Relaxed structures: Immm CsO(011) on Pnma LaYO3(110)

6 cells of CsO(011) on 2 of LaYO3(110), with [11-1] along [1-10]; the film is strained by +0.0% and −3.1% in the plane and +2.9% along its normal. The learned potential PET-MAD placed the film on the substrate, for up to three pairs of terminations. DFT then relaxed up to 6 Å on each side of the interface, with the rest of the substrate held and the rest of the film rigid, and the same atoms of each slab alone.

The interface (48 Cs, 32 La, 144 O and 32 Y atoms), relaxed in r2SCAN+rVV10:
256
Lattice="0 10.437 0 -11.7352 0 0 0 0 53.76" pbc="T T F"
La -5.867 0.406 7.027
La 0.001 0.406 7.027
O -10.756 8.805 7.35
O -4.888 8.805 7.35
O -8.005 0.076 7.433
O -2.138 0.076 7.433
O -6.621 2.582 7.712
O -0.754 2.582 7.712
Y -8.62 2.029 8.405
Y -2.752 2.029 8.405
Y -11.678 7.206 8.442
Y -5.811 7.206 8.442
O -10.52 0.8 8.954
O -4.652 0.8 8.954
La -9.005 9.196 9.185
La -3.137 9.196 9.185
O -9.538 3.803 9.293
O -3.67 3.803 9.293
O -6.785 5.612 9.605
O -0.917 5.612 9.605
O -9.985 7.033 9.666
O -4.117 7.033 9.666
La -11.731 3.44 9.758
La -5.863 3.44 9.758
O -6.683 8.65 9.774
O -0.816 8.65 9.774
O -7.7 1.315 10.191
O -1.833 1.315 10.191
Y -8.749 5.399 10.656
Y -2.882 5.399 10.656
Y -5.873 0.146 10.821
Y -0.006 0.146 10.821
O -9.935 9.455 11.377
O -4.068 9.455 11.377
O -10.996 2.078 11.729
O -5.128 2.078 11.729
La -11.634 7.219 11.784
La -5.766 7.219 11.784
O -7.69 3.841 11.95
O -1.823 3.841 11.95
O -10.533 5.166 12.086
O -4.665 5.166 12.086
La -8.722 1.761 12.273
La -2.854 1.761 12.273
O -8.036 6.891 12.294
O -2.169 6.891 12.294
O -6.994 10.002 12.611
O -1.126 10.002 12.611
Y -5.868 3.62 13.227
Y 0 3.62 13.227
Y -8.801 8.839 13.227
Y -2.934 8.839 13.227
O -10.609 7.676 13.844
O -4.741 7.676 13.844
O -9.565 0.339 14.167
O -3.697 0.339 14.167
La -8.895 5.522 14.217
La -3.027 5.522 14.217
O -6.994 2.061 14.398
O -1.126 2.061 14.398
O -9.928 3.412 14.527
O -4.06 3.412 14.527
La -5.961 10.388 14.708
La -0.093 10.388 14.708
O -6.631 5.134 14.758
O -0.764 5.134 14.758
O -7.675 8.234 15.081
O -1.808 8.234 15.081
Y -8.801 1.853 15.697
Y -2.934 1.853 15.697
Y -5.868 7.071 15.697
Y 0 7.071 15.697
O -9.928 5.908 16.314
O -4.06 5.908 16.314
O -10.971 9.008 16.636
O -5.104 9.008 16.636
La -11.642 3.754 16.687
La -5.774 3.754 16.687
O -7.675 0.294 16.868
O -1.808 0.294 16.868
O -10.609 1.644 16.997
O -4.741 1.644 16.997
O -8.038 3.366 17.228
O -2.17 3.366 17.228
La -8.708 8.621 17.178
La -2.841 8.621 17.178
O -6.994 6.466 17.55
O -1.126 6.466 17.55
Y -5.868 0.085 18.167
Y 0 0.085 18.167
Y -8.801 5.303 18.167
Y -2.934 5.303 18.167
O -10.609 4.141 18.784
O -4.741 4.141 18.784
O -9.565 7.24 19.106
O -3.697 7.24 19.106
La -8.895 1.986 19.156
La -3.027 1.986 19.156
O -6.994 8.963 19.338
O -1.126 8.963 19.338
O -9.928 10.313 19.467
O -4.06 10.313 19.467
La -5.961 6.853 19.648
La -0.093 6.853 19.648
O -6.631 1.599 19.698
O -0.764 1.599 19.698
O -7.675 4.698 20.02
O -1.808 4.698 20.02
Y -5.868 3.536 20.637
Y 0 3.536 20.637
Y -8.801 8.754 20.637
Y -2.934 8.754 20.637
O -4.074 2.373 21.228
O -9.92 2.382 21.26
La -11.667 0.196 21.574
La -5.791 0.177 21.589
O -10.954 5.462 21.587
O -5.124 5.48 21.579
O -7.627 7.221 21.836
O -1.723 7.213 21.761
O -10.616 8.54 21.936
O -4.76 8.517 21.916
La -2.848 5.168 22.041
La -8.695 5.132 22.099
O -8.055 10.285 22.14
O -2.205 10.3 22.125
O -1.151 2.865 22.434
O -6.987 2.892 22.506
Y -2.979 1.796 23.043
Y -8.778 1.76 23.069
Y -11.68 6.975 23.203
Y -5.83 6.957 23.229
O -4.756 0.595 23.698
O -10.654 0.677 23.671
O -9.587 3.667 24.138
O -3.746 3.688 24.144
O -1.188 5.301 24.068
La -8.762 8.902 24.114
La -2.978 8.95 24.078
O -7.047 5.327 24.247
O -3.855 6.769 24.228
O -9.742 6.733 24.305
La -0.172 3.141 24.549
O -0.812 8.477 24.624
O -6.564 8.534 24.66
O -1.718 1.159 24.834
La -6.11 3.136 24.763
O -7.558 1.069 24.953
Y -2.834 5.204 25.328
Y -11.634 10.309 25.381
Y -8.742 5.131 25.458
Y -5.656 10.349 25.506
O -9.704 9.642 26.103
O -3.653 9.765 26.176
O -11.164 1.774 26.463
O -5.012 1.881 26.499
O -1.808 3.762 26.525
O -7.821 3.593 26.601
La -2.788 1.676 26.847
La -8.985 1.422 26.944
Cs -11.348 3.764 28.538
Cs -10.733 7.963 28.511
Cs -6.75 6.238 28.899
O -9.155 0.239 29.041
Cs -3.088 9.237 28.967
Cs -6.254 1.27 29.092
Cs -3.174 4.767 29.141
O -2.143 1.919 29.24
O -9.17 1.67 29.464
O -9.524 5.646 29.651
O -1.631 7.021 29.926
O -5.657 8.816 30.032
O -5.624 3.746 30.142
O -1.564 2.709 30.361
O -9.054 6.658 30.628
Cs -11.649 0.442 30.69
O -1.083 8.132 30.755
O -5.185 9.801 31.047
O -5.266 4.776 31.142
Cs -8.093 3.891 31.368
Cs -8.017 9.152 31.365
Cs -11.64 5.709 31.591
Cs -3.942 2.035 31.671
Cs -3.951 7.297 31.769
Cs -9.041 1.298 34.102
Cs -1.217 3.038 34.102
Cs -5.129 4.777 34.102
Cs -9.041 6.517 34.102
Cs -1.217 8.257 34.102
Cs -5.129 9.996 34.102
O -0.021 0.453 34.791
O -3.933 2.192 34.791
O -7.845 3.932 34.791
O -0.021 5.671 34.791
O -3.933 7.411 34.791
O -7.845 9.15 34.791
O -11.348 1.373 35.91
O -3.525 3.112 35.91
O -7.436 4.852 35.91
O -11.348 6.591 35.91
O -3.525 8.331 35.91
O -7.436 10.07 35.91
Cs -2.33 0.531 36.598
Cs -6.242 2.271 36.598
Cs -10.153 4.01 36.598
Cs -2.33 5.75 36.598
Cs -6.242 7.489 36.598
Cs -10.153 9.229 36.598
Cs -11.305 1.482 39.097
Cs -3.482 3.222 39.097
Cs -7.393 4.961 39.097
Cs -11.305 6.701 39.097
Cs -3.482 8.44 39.097
Cs -7.393 10.18 39.097
O -2.286 0.636 39.786
O -6.198 2.376 39.786
O -10.109 4.115 39.786
O -2.286 5.855 39.786
O -6.198 7.595 39.786
O -10.109 9.334 39.786
O -1.877 1.556 40.905
O -5.789 3.296 40.905
O -9.701 5.035 40.905
O -1.877 6.775 40.905
O -5.789 8.514 40.905
O -9.701 10.254 40.905
Cs -4.594 0.715 41.594
Cs -8.506 2.454 41.594
Cs -0.683 4.194 41.594
Cs -4.594 5.934 41.594
Cs -8.506 7.673 41.594
Cs -0.683 9.412 41.594
Cs -1.837 1.644 44.114
Cs -5.749 3.384 44.114
Cs -9.661 5.123 44.114
Cs -1.837 6.863 44.114
Cs -5.749 8.602 44.114
Cs -9.661 10.342 44.114
O -4.552 0.8 44.81
O -8.464 2.54 44.81
O -0.64 4.279 44.81
O -4.552 6.019 44.81
O -8.464 7.758 44.81
O -0.64 9.498 44.81
O -0.213 0.011 45.894
O -4.125 1.75 45.894
O -8.037 3.49 45.894
O -0.213 5.229 45.894
O -4.125 6.969 45.894
O -8.037 8.709 45.894
Cs -6.837 0.936 46.675
Cs -10.748 2.676 46.675
Cs -2.925 4.415 46.675
Cs -6.837 6.155 46.675
Cs -10.748 7.894 46.675
Cs -2.925 9.634 46.675

The strained slab of Immm CsO(011) alone (48 Cs and 48 O atoms), relaxed in r2SCAN+rVV10:
96
Lattice="0 10.437 0 -11.7352 0 0 0 0 30.72" pbc="T T F"
Cs -6.767 1.115 6.556
Cs -10.679 2.855 6.556
Cs -2.855 4.594 6.556
Cs -6.767 6.334 6.556
Cs -10.679 8.073 6.556
Cs -2.855 9.813 6.556
O -9.486 0.273 7.332
O -1.663 2.013 7.332
O -5.575 3.752 7.332
O -9.486 5.492 7.332
O -1.663 7.231 7.332
O -5.575 8.971 7.332
O -9.041 1.273 8.351
O -1.217 3.012 8.351
O -5.129 4.752 8.351
O -9.041 6.491 8.351
O -1.217 8.231 8.351
O -5.129 9.97 8.351
Cs -0.036 0.404 9.107
Cs -3.948 2.143 9.107
Cs -7.859 3.882 9.107
Cs -0.036 5.622 9.107
Cs -3.948 7.361 9.107
Cs -7.859 9.101 9.107
Cs -9.021 1.325 11.614
Cs -1.197 3.065 11.614
Cs -5.109 4.804 11.614
Cs -9.021 6.544 11.614
Cs -1.197 8.283 11.614
Cs -5.109 10.023 11.614
O -0.002 0.479 12.302
O -3.913 2.219 12.302
O -7.825 3.958 12.302
O -0.002 5.698 12.302
O -3.913 7.437 12.302
O -7.825 9.177 12.302
O -11.328 1.399 13.422
O -3.505 3.139 13.422
O -7.416 4.878 13.422
O -11.328 6.618 13.422
O -3.505 8.357 13.422
O -7.416 10.097 13.422
Cs -2.31 0.558 14.11
Cs -6.222 2.297 14.11
Cs -10.133 4.037 14.11
Cs -2.31 5.776 14.11
Cs -6.222 7.516 14.11
Cs -10.133 9.255 14.11
Cs -11.285 1.509 16.609
Cs -3.462 3.248 16.609
Cs -7.373 4.988 16.609
Cs -11.285 6.727 16.609
Cs -3.462 8.467 16.609
Cs -7.373 10.206 16.609
O -2.266 0.663 17.298
O -6.178 2.403 17.298
O -10.089 4.142 17.298
O -2.266 5.882 17.298
O -6.178 7.621 17.298
O -10.089 9.361 17.298
O -1.857 1.583 18.417
O -5.769 3.322 18.417
O -9.681 5.062 18.417
O -1.857 6.801 18.417
O -5.769 8.541 18.417
O -9.681 10.28 18.417
Cs -4.574 0.742 19.105
Cs -8.486 2.481 19.105
Cs -0.663 4.221 19.105
Cs -4.574 5.96 19.105
Cs -8.486 7.7 19.105
Cs -0.663 9.439 19.105
Cs -1.817 1.671 21.625
Cs -5.729 3.411 21.625
Cs -9.641 5.15 21.625
Cs -1.817 6.89 21.625
Cs -5.729 8.629 21.625
Cs -9.641 10.369 21.625
O -4.532 0.827 22.322
O -8.444 2.566 22.322
O -0.62 4.306 22.322
O -4.532 6.045 22.322
O -8.444 7.785 22.322
O -0.62 9.524 22.322
O -0.193 0.038 23.406
O -4.105 1.777 23.406
O -8.017 3.517 23.406
O -0.193 5.256 23.406
O -4.105 6.996 23.406
O -8.017 8.735 23.406
Cs -6.817 0.963 24.186
Cs -10.728 2.703 24.186
Cs -2.905 4.442 24.186
Cs -6.817 6.181 24.186
Cs -10.728 7.921 24.186
Cs -2.905 9.661 24.186
